Relaxed structures from a DFT study of gaseous InMe2(O2CH); name: (formato)dimethylindium

They can include metastable forms and fragments. An ion may have rearranged or come apart. Learned potentials proposed many of the starting structures.

The neutral form of InMe2(O2CH) (3 C, 7 H, 1 In and 2 O atoms, singlet), relaxed in ωB97X-D3(BJ):
13
pbc="F F F"
In 0.192 0.184 0.159
C -0.135 -0.114 2.234
H -0.956 -0.833 2.369
H -0.405 0.83 2.732
H 0.768 -0.514 2.72
C 1.373 1.288 -1.215
H 1.205 2.369 -1.098
H 2.445 1.088 -1.065
H 1.099 0.996 -2.239
O -0.276 -1.783 -0.843
C -1.415 -1.341 -1.164
O -1.79 -0.175 -0.858
H -2.104 -1.996 -1.733

The cation of InMe2(O2CH) (3 C, 7 H, 1 In and 2 O atoms, charge +1, doublet), relaxed in ωB97X-D3(BJ):
13
pbc="F F F"
In -0.302 -0.274 0.335
C 0.232 0.089 2.334
H -0.436 -0.507 2.972
H 0.108 1.16 2.539
H 1.277 -0.217 2.476
C 1.23 1.11 -1.033
H 0.432 1.702 -1.5
H 1.862 1.592 -0.281
H 1.643 0.263 -1.595
O -0.498 -1.822 -1.141
C -1.535 -1.248 -1.597
O -1.923 -0.162 -1.067
H -2.09 -1.687 -2.443

The anion of InMe2(O2CH) (3 C, 7 H, 1 In and 2 O atoms, charge -1, doublet), relaxed in ωB97X-D3(BJ):
13
pbc="F F F"
In 0.68 -0.584 0.308
C 0.215 0.123 2.355
H -0.296 -0.661 2.938
H -0.454 1 2.291
H 1.13 0.419 2.897
C 1.299 1.021 -1.068
H 0.569 1.848 -1.011
H 2.297 1.417 -0.812
H 1.318 0.641 -2.101
O -0.877 -1.641 -2.345
C -1.677 -1.313 -1.471
O -1.428 -0.887 -0.288
H -2.777 -1.381 -1.693
